Relaxed structures from a DFT study of interstitial Si inside the layer in free-standing monolayer MoSi2N4

They can include metastable forms and reference structures, such as a clean host or a free molecule. Learned potentials proposed many of the starting structures, and made any amorphous part.

A slab (Mo36N144Si73), relaxed in HSE06:
253
Lattice="17.2989 0 0 -8.6494 14.9813 0 0 0 23" pbc="T T F"
N 1.438 0.834 7.101
N 4.321 0.834 7.089
N 7.207 0.833 7.082
N 10.092 0.833 7.082
N 12.978 0.834 7.089
N 15.861 0.834 7.101
N 0 3.324 7.101
N 2.882 3.328 7.09
N 5.765 3.329 7.083
N 8.65 3.33 7.082
N 11.534 3.329 7.083
N 14.417 3.328 7.091
N -1.441 5.822 7.088
N 1.441 5.822 7.088
N 4.324 5.825 7.082
N 7.208 5.826 7.08
N 10.091 5.826 7.08
N 12.975 5.825 7.082
N -2.882 8.322 7.082
N 0 8.322 7.082
N 2.883 8.322 7.082
N 5.766 8.322 7.08
N 8.65 8.323 7.079
N 11.533 8.322 7.08
N -4.325 10.82 7.081
N -1.442 10.82 7.082
N 1.442 10.82 7.082
N 4.325 10.82 7.081
N 7.208 10.82 7.081
N 10.091 10.82 7.081
N -5.769 13.319 7.089
N -2.885 13.318 7.083
N 0 13.317 7.082
N 2.885 13.318 7.083
N 5.77 13.319 7.089
N 8.65 13.318 7.09
Si 0 1.663 7.608
Si 2.881 1.665 7.593
Si 5.765 1.665 7.58
Si 8.65 1.665 7.578
Si 11.534 1.665 7.58
Si 14.419 1.665 7.593
Si -1.441 4.159 7.592
Si 1.441 4.159 7.592
Si 4.324 4.161 7.58
Si 7.208 4.162 7.578
Si 10.091 4.162 7.578
Si 12.975 4.161 7.58
Si -2.883 6.657 7.579
Si 0 6.657 7.58
Si 2.883 6.657 7.579
Si 5.766 6.658 7.577
Si 8.65 6.658 7.577
Si 11.533 6.658 7.577
Si -4.325 9.155 7.577
Si -1.441 9.155 7.578
Si 1.442 9.155 7.578
Si 4.325 9.155 7.577
Si 7.208 9.155 7.577
Si 10.091 9.155 7.577
Si -5.767 11.653 7.579
Si -2.884 11.653 7.579
Si 0 11.653 7.579
Si 2.884 11.653 7.579
Si 5.767 11.653 7.579
Si 8.65 11.652 7.579
Si -4.326 14.15 7.583
Si -1.442 14.15 7.579
Si 1.442 14.15 7.579
Si 4.327 14.15 7.583
Si -7.21 14.15 7.594
Si 7.21 14.15 7.594
N 0 1.661 9.349
N 2.875 1.665 9.327
N 5.766 1.665 9.314
N 8.65 1.665 9.312
N 11.533 1.665 9.314
N 14.424 1.665 9.327
N -1.438 4.155 9.326
N 1.439 4.155 9.326
N 4.323 4.163 9.315
N 7.207 4.162 9.313
N 10.092 4.162 9.313
N 12.976 4.163 9.315
N -2.884 6.658 9.314
N 0 6.66 9.314
N 2.884 6.658 9.314
N 5.766 6.657 9.312
N 8.65 6.657 9.311
N 11.533 6.657 9.312
N -4.324 9.155 9.311
N -1.441 9.156 9.313
N 1.442 9.156 9.313
N 4.325 9.155 9.311
N 7.208 9.154 9.311
N 10.091 9.154 9.311
N -5.766 11.652 9.313
N -2.883 11.653 9.313
N 0 11.653 9.313
N 2.883 11.653 9.313
N 5.766 11.652 9.313
N 8.65 11.651 9.313
N -4.325 14.149 9.316
N -1.442 14.15 9.313
N 1.442 14.15 9.314
N 4.325 14.149 9.316
N -7.213 14.154 9.327
N 7.213 14.154 9.327
Mo 5.767 0 10.546
Mo 8.65 0.001 10.544
Mo 11.532 0 10.546
Mo 4.325 2.499 10.545
Mo 7.208 2.498 10.543
Mo 10.091 2.498 10.543
Mo 12.974 2.499 10.545
Mo -2.884 4.995 10.547
Mo 0 5 10.543
Mo 2.885 4.995 10.547
Mo 5.766 4.994 10.545
Mo 8.65 4.994 10.543
Mo 11.533 4.994 10.545
Mo -4.326 7.491 10.543
Mo -1.442 7.493 10.545
Mo 1.443 7.493 10.545
Mo 4.326 7.491 10.543
Mo 7.208 7.49 10.542
Mo 10.091 7.49 10.542
Mo -5.767 9.986 10.542
Mo -2.883 9.988 10.543
Mo 0 9.989 10.544
Mo 2.884 9.988 10.543
Mo 5.767 9.986 10.542
Mo 8.65 9.986 10.542
Mo -4.325 12.484 10.545
Mo -1.442 12.485 10.544
Mo 1.442 12.485 10.544
Mo 4.325 12.484 10.545
Mo 7.209 12.481 10.545
Mo 10.09 12.481 10.545
Mo -5.765 14.979 10.55
Mo 5.765 14.979 10.55
Mo 0 0.007 10.582
Mo -1.432 2.489 10.578
Mo 1.432 2.489 10.578
N 2.895 1.666 11.775
N 5.769 1.667 11.775
N 8.65 1.666 11.774
N 11.53 1.667 11.775
N 14.404 1.666 11.776
N -1.434 4.17 11.775
N 1.435 4.17 11.775
N 4.324 4.161 11.78
N 7.208 4.162 11.775
N 10.091 4.162 11.775
N 12.975 4.161 11.78
N -2.887 6.663 11.775
N 0 6.663 11.777
N 2.887 6.663 11.775
N 5.767 6.659 11.774
N 8.65 6.658 11.774
N 11.532 6.659 11.774
N -4.326 9.155 11.773
N -1.442 9.157 11.775
N 1.442 9.157 11.775
N 4.326 9.155 11.773
N 7.208 9.153 11.773
N 10.091 9.153 11.773
N -5.766 11.647 11.774
N 5.766 11.647 11.774
N 8.65 11.647 11.775
N -2.883 11.652 11.776
N 0 11.653 11.775
N 2.883 11.652 11.776
N -7.2 14.135 11.778
N -4.322 14.147 11.779
N -1.441 14.15 11.776
N 1.441 14.15 11.776
N 4.322 14.147 11.779
N 7.2 14.135 11.778
N 0 1.668 11.883
Si 2.899 1.651 13.498
Si 5.774 1.665 13.508
Si 8.649 1.666 13.508
Si 11.525 1.665 13.508
Si 14.4 1.651 13.499
Si -1.472 4.215 13.479
Si 1.473 4.216 13.478
Si 4.328 4.164 13.514
Si 7.209 4.163 13.509
Si 10.09 4.163 13.509
Si 12.971 4.164 13.514
Si -2.894 6.677 13.509
Si 0 6.674 13.51
Si 2.895 6.677 13.509
Si 5.769 6.66 13.508
Si 8.65 6.658 13.508
Si 11.53 6.66 13.508
Si -4.327 9.159 13.507
Si -1.443 9.163 13.51
Si 1.443 9.163 13.51
Si 4.327 9.159 13.507
Si 7.209 9.154 13.507
Si 10.09 9.154 13.507
Si -5.762 11.644 13.508
Si 5.762 11.644 13.508
Si 8.65 11.649 13.51
Si -2.882 11.654 13.51
Si 0 11.655 13.51
Si 2.882 11.654 13.51
Si -7.191 14.127 13.507
Si -4.321 14.146 13.514
Si -1.44 14.15 13.51
Si 1.44 14.15 13.51
Si 4.321 14.146 13.514
Si 7.191 14.127 13.506
Si -0.001 1.626 13.77
N 1.514 0.784 14.004
N 4.342 0.833 14.009
N 7.212 0.833 14.007
N 10.087 0.833 14.007
N 12.957 0.832 14.009
N 15.784 0.784 14.004
N 2.871 3.331 14.01
N 5.767 3.33 14.009
N 8.65 3.33 14.006
N 11.532 3.33 14.009
N 14.428 3.331 14.01
N 0.001 3.432 14.03
N 4.327 5.829 14.008
N 7.209 5.827 14.006
N 10.09 5.827 14.006
N 12.972 5.829 14.008
N -1.453 5.856 14.01
N 1.453 5.857 14.009
N -2.886 8.334 14.008
N 0 8.334 14.008
N 2.886 8.335 14.008
N 5.767 8.323 14.005
N 8.65 8.321 14.005
N 11.532 8.323 14.005
N -4.321 10.817 14.007
N -1.441 10.824 14.008
N 1.441 10.824 14.008
N 4.321 10.817 14.007
N 7.207 10.816 14.005
N 10.092 10.816 14.005
N -5.753 13.298 14.011
N -2.879 13.316 14.009
N 0 13.318 14.007
N 2.879 13.316 14.009
N 5.753 13.298 14.011
N 8.65 13.313 14.003
Si 0.011 2.79 15.921

A slab (Mo36N144Si73, charge -1, net moment 1 μB), relaxed in HSE06:
253
Lattice="17.2989 0 0 -8.6494 14.9813 0 0 0 23" pbc="T T F"
N 1.46 0.847 7.949
N 15.835 0.848 7.943
N -0.001 3.423 7.883
N 8.649 13.245 7.9
N -5.721 13.284 7.932
N 5.721 13.285 7.935
N 4.328 0.828 8.061
N 7.207 0.832 8.071
N 10.09 0.833 8.071
N 12.968 0.829 8.06
N 2.88 3.337 8.06
N 5.763 3.327 8.072
N 8.649 3.328 8.07
N 11.534 3.328 8.072
N 14.417 3.339 8.059
N 4.323 5.826 8.071
N 7.207 5.822 8.07
N 10.091 5.822 8.07
N 12.975 5.827 8.071
N -1.446 5.854 8.058
N 1.445 5.854 8.057
N -2.883 8.327 8.068
N 0 8.335 8.063
N 2.882 8.327 8.068
N 5.762 8.316 8.07
N 8.649 8.317 8.072
N 11.536 8.316 8.07
N -4.312 10.809 8.062
N -1.438 10.821 8.064
N 1.438 10.821 8.064
N 4.312 10.81 8.061
N 7.196 10.801 8.058
N 10.102 10.801 8.058
N -2.87 13.312 8.06
N 0 13.318 8.068
N 2.87 13.312 8.06
Si -0.002 1.742 8.384
Si -7.197 14.112 8.424
Si 7.197 14.114 8.42
Si 2.879 1.663 8.544
Si 14.418 1.664 8.542
Si -1.432 4.183 8.533
Si 1.431 4.183 8.533
Si 8.649 11.633 8.528
Si -5.756 11.652 8.543
Si 5.755 11.652 8.543
Si -4.327 14.134 8.541
Si 4.326 14.135 8.542
Si 5.762 1.66 8.573
Si 8.649 1.663 8.572
Si 11.535 1.66 8.573
Si 4.319 4.161 8.573
Si 7.205 4.158 8.572
Si 10.092 4.158 8.572
Si 12.978 4.161 8.572
Si -2.885 6.666 8.571
Si 0 6.673 8.564
Si 2.884 6.666 8.571
Si 5.764 6.655 8.572
Si 8.649 6.654 8.572
Si 11.533 6.655 8.572
Si 7.203 9.149 8.573
Si 10.095 9.149 8.573
Si -4.323 9.154 8.571
Si -1.442 9.16 8.568
Si 1.441 9.16 8.568
Si 4.323 9.154 8.571
Si -2.879 11.651 8.566
Si 0 11.654 8.568
Si 2.879 11.651 8.566
Si -1.441 14.148 8.571
Si 1.44 14.148 8.571
N -0.001 2.002 10.087
N -7 14.027 10.135
N 7.008 14.033 10.135
N 2.876 1.662 10.288
N 5.76 1.661 10.305
N 8.649 1.664 10.304
N 11.536 1.661 10.305
N 14.42 1.664 10.286
N -1.443 4.192 10.28
N 1.441 4.193 10.279
N 4.319 4.159 10.305
N 7.205 4.158 10.304
N 10.092 4.158 10.304
N 12.978 4.16 10.304
N -2.885 6.665 10.304
N 0 6.672 10.298
N 2.884 6.665 10.304
N 5.766 6.655 10.304
N 8.649 6.654 10.304
N 11.532 6.655 10.304
N -4.324 9.153 10.304
N -1.441 9.159 10.301
N 1.441 9.159 10.301
N 4.323 9.154 10.303
N 7.204 9.151 10.305
N 10.094 9.151 10.305
N -5.754 11.641 10.287
N -2.879 11.65 10.301
N 5.755 11.643 10.286
N 8.65 11.643 10.278
N 0 11.653 10.301
N 2.879 11.65 10.3
N -4.314 14.137 10.284
N -1.441 14.148 10.304
N 1.44 14.148 10.304
N 4.314 14.139 10.284
Mo 0.004 0.081 10.376
Mo 8.649 -0.001 11.534
Mo -1.439 2.521 11.511
Mo 1.434 2.523 11.512
Mo 4.312 2.491 11.532
Mo 7.204 2.493 11.534
Mo 10.093 2.494 11.534
Mo 12.984 2.492 11.531
Mo -2.876 4.999 11.531
Mo 0 5.008 11.529
Mo 2.874 4.999 11.531
Mo 5.762 4.99 11.534
Mo 8.649 4.99 11.534
Mo 11.535 4.99 11.534
Mo -4.325 7.491 11.534
Mo -1.442 7.498 11.533
Mo 1.441 7.498 11.533
Mo 4.325 7.491 11.534
Mo 7.207 7.488 11.534
Mo 10.091 7.488 11.534
Mo -5.761 9.991 11.532
Mo -2.882 9.987 11.533
Mo 0 9.99 11.533
Mo 2.882 9.988 11.533
Mo 5.761 9.992 11.531
Mo 8.649 9.987 11.53
Mo -4.322 12.483 11.53
Mo -1.44 12.483 11.533
Mo 1.44 12.484 11.533
Mo 4.323 12.484 11.53
Mo 7.213 12.466 11.518
Mo 10.087 12.465 11.518
Mo -5.757 14.966 11.521
Mo -2.889 14.973 11.532
Mo 2.888 14.973 11.532
Mo 5.757 14.972 11.52
Si -8.645 14.979 12.514
N 2.867 1.66 12.76
N 5.759 1.66 12.761
N 8.649 1.664 12.764
N 11.538 1.66 12.76
N 14.429 1.662 12.76
N -1.432 4.168 12.769
N 1.431 4.169 12.77
N 4.316 4.159 12.761
N 7.205 4.158 12.765
N 10.092 4.158 12.764
N 12.981 4.159 12.76
N -2.883 6.662 12.763
N 0 6.669 12.765
N 2.882 6.662 12.763
N 5.765 6.655 12.764
N 8.649 6.656 12.765
N 11.532 6.655 12.764
N -4.324 9.155 12.763
N -1.441 9.158 12.766
N 1.441 9.159 12.766
N 4.323 9.155 12.763
N 7.205 9.155 12.76
N 10.093 9.155 12.76
N 8.65 11.648 12.765
N -5.765 11.656 12.768
N -2.88 11.651 12.764
N 0 11.652 12.766
N 2.88 11.651 12.764
N 5.765 11.657 12.767
N -4.33 14.14 12.773
N -1.442 14.148 12.763
N 1.441 14.148 12.762
N 4.33 14.141 12.771
N -0.001 1.691 12.938
N -7.191 14.128 12.936
N 7.195 14.131 12.932
Si 2.876 1.661 14.494
Si 5.762 1.662 14.491
Si 8.649 1.664 14.495
Si 11.536 1.663 14.491
Si 14.422 1.662 14.495
Si -1.44 4.173 14.505
Si 1.439 4.173 14.505
Si 4.32 4.16 14.491
Si 7.206 4.16 14.496
Si 10.092 4.16 14.496
Si 12.978 4.16 14.491
Si -2.884 6.662 14.494
Si 0 6.666 14.496
Si 2.884 6.662 14.494
Si 5.765 6.657 14.495
Si 8.649 6.657 14.496
Si 11.533 6.657 14.495
Si -4.323 9.153 14.494
Si -1.441 9.157 14.497
Si 1.441 9.157 14.497
Si 4.323 9.153 14.493
Si 7.207 9.155 14.491
Si 10.092 9.155 14.491
Si -5.757 11.647 14.503
Si 5.757 11.647 14.502
Si -2.879 11.65 14.495
Si 0 11.653 14.497
Si 2.879 11.651 14.495
Si 8.649 11.652 14.503
Si -4.317 14.142 14.507
Si -1.44 14.149 14.493
Si 1.439 14.149 14.493
Si 4.317 14.143 14.506
Si 0 1.705 14.662
Si -7.175 14.127 14.662
Si 7.176 14.128 14.658
N 4.324 0.83 14.998
N 7.207 0.833 14.996
N 10.091 0.833 14.996
N 12.974 0.831 14.998
N 2.88 3.331 14.997
N 5.763 3.328 14.996
N 8.649 3.329 14.999
N 11.535 3.328 14.996
N 14.418 3.331 14.997
N -1.444 5.839 15
N 1.443 5.839 15.001
N 4.324 5.825 14.997
N 7.207 5.824 15
N 10.091 5.824 15
N 12.975 5.825 14.997
N -2.883 8.324 14.999
N 0 8.328 15.003
N 2.883 8.324 14.999
N 5.766 8.321 14.997
N 8.649 8.322 14.996
N 11.533 8.321 14.997
N -4.316 10.812 14.999
N -1.439 10.82 15.002
N 1.439 10.82 15.002
N 4.317 10.812 14.999
N 7.204 10.817 14.998
N 10.094 10.816 14.999
N -2.872 13.313 15.002
N 0 13.318 14.999
N 2.872 13.314 15.001
N 1.456 0.839 15.117
N 15.842 0.84 15.116
N -0.001 3.382 15.091
N -5.722 13.289 15.09
N 5.723 13.29 15.086
N 8.649 13.294 15.117

A slab (Mo36N144Si73, charge -1, net moment 3 μB), relaxed in HSE06:
253
Lattice="17.2989 0 0 -8.6494 14.9813 0 0 0 23" pbc="T T F"
N 1.472 0.85 7.914
N 15.827 0.85 7.914
N 0 3.4 7.9
N -5.705 13.282 7.9
N 5.705 13.282 7.9
N 8.65 13.282 7.914
N 4.334 0.83 8.038
N 7.21 0.832 8.049
N 10.089 0.832 8.049
N 12.965 0.83 8.038
N 2.885 3.339 8.038
N 5.766 3.329 8.049
N 8.65 3.33 8.048
N 11.533 3.329 8.049
N 14.414 3.339 8.038
N -1.445 5.845 8.04
N 1.445 5.845 8.04
N 4.326 5.829 8.049
N 7.208 5.826 8.048
N 10.09 5.826 8.048
N 12.973 5.829 8.049
N -2.883 8.324 8.048
N 0 8.329 8.044
N 2.883 8.324 8.048
N 5.765 8.321 8.049
N 8.649 8.324 8.049
N 11.534 8.321 8.049
N -4.31 10.808 8.04
N -1.437 10.818 8.044
N 1.437 10.818 8.044
N 4.31 10.808 8.04
N 7.2 10.814 8.038
N 10.099 10.814 8.038
N -2.866 13.311 8.04
N 0 13.316 8.048
N 2.866 13.311 8.04
Si 0 1.719 8.365
Si -7.161 14.122 8.366
Si 7.161 14.122 8.366
Si 2.891 1.669 8.521
Si 14.408 1.669 8.521
Si -1.436 4.177 8.522
Si 1.436 4.177 8.522
Si 0 6.667 8.548
Si -5.75 11.649 8.522
Si -2.876 11.648 8.548
Si 2.876 11.648 8.548
Si 5.75 11.649 8.522
Si 8.649 11.644 8.521
Si -4.314 14.137 8.522
Si 4.314 14.137 8.522
Si 5.769 1.664 8.552
Si 8.649 1.666 8.553
Si 11.53 1.664 8.553
Si 4.325 4.165 8.552
Si 7.208 4.162 8.553
Si 10.091 4.162 8.553
Si 12.974 4.165 8.552
Si -2.885 6.663 8.553
Si 2.885 6.663 8.553
Si 5.767 6.658 8.553
Si 8.649 6.659 8.553
Si 11.532 6.658 8.553
Si -4.322 9.152 8.553
Si -1.441 9.156 8.551
Si 1.441 9.156 8.551
Si 4.322 9.152 8.553
Si 7.205 9.154 8.552
Si 10.094 9.154 8.552
Si 0 11.652 8.551
Si -1.437 14.148 8.553
Si 1.437 14.149 8.553
N 0 1.913 10.091
N -6.993 14.026 10.091
N 6.993 14.025 10.091
N 2.882 1.664 10.264
N 5.766 1.662 10.283
N 8.649 1.667 10.283
N 11.533 1.662 10.283
N 14.418 1.664 10.264
N -1.441 4.173 10.264
N 1.442 4.173 10.264
N 4.321 4.163 10.283
N 7.205 4.16 10.283
N 10.094 4.161 10.283
N 12.977 4.163 10.283
N -2.882 6.659 10.284
N 0 6.664 10.28
N 2.882 6.658 10.284
N 5.768 6.658 10.283
N 8.649 6.662 10.283
N 11.531 6.657 10.283
N -4.325 9.157 10.284
N -1.442 9.155 10.281
N 1.443 9.155 10.281
N 4.324 9.157 10.284
N 7.206 9.157 10.283
N 10.094 9.158 10.283
N -5.757 11.647 10.264
N 2.879 11.65 10.28
N 5.757 11.647 10.264
N -2.879 11.65 10.28
N 0 11.654 10.281
N 8.649 11.654 10.264
N -4.315 14.144 10.264
N -1.442 14.148 10.284
N 1.443 14.149 10.284
N 4.315 14.144 10.264
Mo 0 0.001 10.387
Mo 8.65 0.001 11.511
Mo 14.408 -0.001 11.498
Mo -1.444 2.505 11.498
Mo 1.444 2.505 11.497
Mo 4.321 2.495 11.508
Mo 7.206 2.495 11.511
Mo 10.093 2.495 11.511
Mo 12.978 2.495 11.508
Mo -2.877 4.993 11.509
Mo 0 4.996 11.507
Mo 2.876 4.993 11.509
Mo 5.764 4.994 11.511
Mo 8.649 4.994 11.511
Mo 11.535 4.993 11.511
Mo -4.325 7.491 11.511
Mo -1.441 7.492 11.51
Mo 1.441 7.492 11.51
Mo 4.325 7.491 11.511
Mo 7.207 7.493 11.511
Mo 10.092 7.493 11.511
Mo -5.764 9.994 11.509
Mo -2.882 9.988 11.51
Mo 0 9.988 11.511
Mo 2.882 9.988 11.51
Mo 5.764 9.994 11.509
Mo 8.649 9.992 11.508
Mo -7.203 12.479 11.498
Mo -4.324 12.484 11.507
Mo -1.441 12.484 11.51
Mo 1.441 12.484 11.51
Mo 4.324 12.484 11.507
Mo 7.202 12.479 11.497
Mo -5.758 14.98 11.497
Mo -2.888 14.977 11.509
Mo 2.888 14.977 11.509
Si 0 0.001 12.556
N 2.872 1.658 12.738
N 5.764 1.661 12.736
N 8.649 1.667 12.739
N 11.536 1.661 12.736
N 14.427 1.659 12.739
N -1.433 4.158 12.746
N 1.434 4.158 12.746
N 4.32 4.161 12.736
N 7.205 4.16 12.739
N 10.094 4.16 12.739
N 12.979 4.161 12.736
N -2.881 6.658 12.737
N 0 6.662 12.739
N 2.881 6.657 12.737
N 5.768 6.658 12.739
N 8.649 6.662 12.739
N 11.531 6.657 12.739
N -4.325 9.158 12.737
N -1.443 9.155 12.74
N 1.443 9.155 12.74
N 4.325 9.158 12.737
N 7.206 9.16 12.736
N 10.093 9.16 12.736
N -5.765 11.661 12.746
N -2.881 11.651 12.739
N 0 11.654 12.74
N 2.881 11.651 12.739
N 5.766 11.661 12.746
N 8.649 11.665 12.739
N -4.332 14.144 12.746
N -1.444 14.148 12.737
N 1.444 14.149 12.737
N 4.332 14.144 12.746
N 0 1.692 12.92
N -7.185 14.136 12.92
N 7.185 14.136 12.92
Si 2.882 1.664 14.478
Si 5.766 1.664 14.466
Si 8.649 1.666 14.469
Si 11.533 1.664 14.466
Si 14.417 1.664 14.478
Si -1.441 4.174 14.481
Si 1.441 4.174 14.481
Si 4.324 4.162 14.466
Si 7.208 4.162 14.469
Si 10.091 4.162 14.469
Si 12.975 4.162 14.466
Si -2.885 6.662 14.467
Si 0 6.664 14.469
Si 2.885 6.661 14.467
Si 5.767 6.658 14.469
Si 8.649 6.659 14.469
Si 11.532 6.658 14.469
Si -4.323 9.153 14.467
Si -1.441 9.156 14.47
Si 1.441 9.156 14.47
Si 4.323 9.153 14.467
Si 7.207 9.156 14.466
Si 10.092 9.156 14.466
Si -5.756 11.647 14.481
Si -2.878 11.65 14.469
Si 2.878 11.65 14.469
Si 5.756 11.647 14.481
Si 0 11.652 14.47
Si 8.649 11.654 14.478
Si -4.315 14.143 14.481
Si -1.438 14.15 14.467
Si 1.438 14.15 14.467
Si 4.315 14.143 14.481
Si 0 1.706 14.652
Si -7.172 14.129 14.651
Si 7.172 14.129 14.652
N 4.327 0.831 14.974
N 7.208 0.833 14.972
N 10.091 0.833 14.972
N 12.972 0.831 14.974
N 2.882 3.332 14.974
N 5.765 3.329 14.972
N 8.65 3.33 14.975
N 11.534 3.329 14.972
N 14.416 3.332 14.974
N -1.444 5.838 14.975
N 1.444 5.838 14.975
N 4.325 5.826 14.972
N 7.208 5.826 14.975
N 10.09 5.826 14.975
N 12.974 5.826 14.972
N -2.883 8.323 14.973
N 0 8.326 14.976
N 2.883 8.323 14.973
N 5.767 8.323 14.972
N 8.649 8.325 14.972
N 11.532 8.323 14.972
N -4.316 10.812 14.975
N -1.439 10.819 14.976
N 1.439 10.819 14.976
N 4.316 10.812 14.975
N 7.205 10.819 14.974
N 10.094 10.819 14.974
N -2.872 13.314 14.975
N 0 13.317 14.973
N 2.872 13.314 14.975
N 1.46 0.843 15.1
N 15.839 0.843 15.1
N 0 3.383 15.069
N -5.72 13.291 15.069
N 5.72 13.291 15.069
N 8.649 13.296 15.1
